Crystal record: CsAlC2O6 (R-3)

This crystal was modelled from KAlC2O6 (R-3; itself a constructed crystal) by replacing K by Cs.

How was it computed?
Structure relaxed by r2SCAN in the program VASP. Also run on that structure: the hybrid HSE06 (VASP).

Computing times, on virtual CPUs of a shared Intel Xeon server
Method | k-points | One run
r2SCAN (VASP) | 7×7×7 | 4.1 min on 1 CPU
r2SCAN-L (VASP) | 7×7×7 | 2.5 min on 1 CPU
mBJ (VASP) | 7×7×7 | 4.8 min on 1 CPU
HSE06 (VASP) | 4×4×4 | 2.4 min on 16 CPUs
DD-r2SCANH (VASP) | 4×4×4 | 3.7 min on 12 CPUs
HSE06+BSE (VASP) | 6×6×6 | 23 min on 16 CPUs
One run is the wall time to compute the 10-atom cell from scratch, at fixed geometry with those k-points, plus any analysis of its bands, orbitals and charges, which differs between methods. One run of DD-r2SCANH (VASP) leaves out the run for its permittivity. The time of a method with +BSE in its name includes its semilocal bands and screening, but not the run whose gap it borrows.

The formation energy's elemental references include diamond-cubic C. For the thermal conductivity, force constants were fitted to randomly displaced supercells, with k-meshes of their own, for the phonons' Boltzmann equation with three-phonon, four-phonon and isotope scattering. The crystal is perfect, ordered and at its 0 K volume, and conduction and scattering by electrons are left out. With r2SCAN or PBEsol, half of about 90 measured crystals came within a fifth and nine in ten within a factor of 2, not counting the softest and most anharmonic, for which no value is given. Heat that tunnels between modes is added, by Wigner's formula. Where no program gave Born charges under r2SCAN, PBEsol's were used, which in eleven tests changed a value by up to 4%. A learned potential lacks long-range dipole forces, and is typically 10 to 25% from DFT.

Where are the atoms?
The crystal is trigonal (R-3). Its primitive cell in JSON:
{"lattice_angstrom": [[-4.7311, 0.0, 0.0], [2.3656, -4.0973, 0.0], [2.3656, 1.3658, 6.776]], "species": ["C", "C", "O", "O", "O", "O", "O", "O", "Al", "Cs"], "fractional": [[0.5636, 0.7818, 0.3454], [0.4364, 0.2182, 0.6546], [0.7892, 0.0799, 0.3387], [0.2108, 0.9201, 0.6613], [0.6294, 0.5495, 0.3387], [0.3706, 0.4505, 0.6613], [0.2589, 0.7093, 0.3387], [0.7411, 0.2907, 0.6613], [0.0, 0.5, 0.5], [0.0, 0.0, 0.0]]}

What does the calculation predict?
Method | Band gap (eV) | Formation energy (eV/atom) | Volume per atom (Å³) | Mean lattice thermal conductivity at 300 K (W/(m K))
r2SCAN | 5.23 | −2.113 | 13.14 | 3.71
HSE06 | 6.49 | n/a | n/a | n/a

In r2SCAN the gap is indirect; the valence edge is mainly O p. The hybrid DD-r2SCANH in the program VASP disagrees on the band gap, giving 8.66 eV. Excitons were added by the Bethe-Salpeter equation (HSE06+BSE, in VASP), on PBEsol bands moved rigidly to the gap of HSE06. In tests, such excitons' binding energies lay up to 35% above those of published calculations. The ions are held still. In a polar crystal their screening weakens the real binding, at times severalfold if it is well under 1 eV. The equation's k-mesh and limited bands can put its refractive index 5% off, or 10% near the absorption edge. HSE06's gap is often 1 to 3 eV too narrow in a wide-gap crystal, and about 1 eV in a thin film, which puts the excitons too low by as much, and an index up to 15% too high. In HSE06+BSE, the lowest direct exciton's binding energy is 2.98 eV, the lowest bright exciton's energy is 5.74 eV and the mean refractive index at 589 nm is 1.69. The binding energy counts from the smallest direct gap, and that exciton is dark or weak.

What is known of its stability?
At 0 K, r2SCAN finds no imaginary vibration at the zone centre.